Relaxed surfaces of Ru14B9 (P63/mmc)

Miller indices refer to the conventional cell with roughly a = 2.8 Å, c = 72.7 Å. A slab's termination, or an adsorbate's site, needn't be the most stable one. Unless it was free, the lattice is the bulk crystal's, which may come from another functional.

A (0001) slab (18 B and 28 Ru atoms), relaxed in r2SCAN with the first 40 atoms held:
46
Lattice="2.8206 0 0 -1.4103 2.4428 0 0 0 84.6191" pbc="T T F"
Ru 0 1.629 13.426
Ru 1.41 0.814 15.546
B 0 1.629 16.913
Ru 1.41 0.814 18.386
B 0 1.629 19.799
Ru 1.41 0.814 21.247
B 0 1.629 22.67
Ru 1.41 0.814 24.107
B 0 1.629 25.535
Ru 1.41 0.814 26.968
B 0 1.629 28.398
Ru 1.41 0.814 29.828
B 0 1.629 31.261
Ru 1.41 0.814 32.689
B 0 1.629 34.126
Ru 1.41 0.814 35.549
B 0 1.629 36.996
Ru 1.41 0.814 38.41
B 0 1.629 39.883
Ru 1.41 0.814 41.249
Ru 0 1.629 43.37
Ru 1.41 0.814 45.45
Ru 0 1.629 47.506
Ru 1.41 0.814 49.586
Ru 0 1.629 51.706
B 1.41 0.814 53.072
Ru 0 1.629 54.545
B 1.41 0.814 55.959
Ru 0 1.629 57.406
B 1.41 0.814 58.83
Ru 0 1.629 60.267
B 1.41 0.814 61.695
Ru 0 1.629 63.127
B 1.41 0.814 64.558
Ru 0 1.629 65.988
B 1.41 0.814 67.42
Ru 0 1.629 68.849
B 1.41 0.814 70.286
Ru 0 1.629 71.709
B 1.41 0.814 73.156
Ru 1.41 0.814 7.282
Ru 0 1.629 9.267
Ru 1.41 0.814 11.339
Ru 0 1.629 74.558
B 1.41 0.814 76.082
Ru 0 1.629 77.36
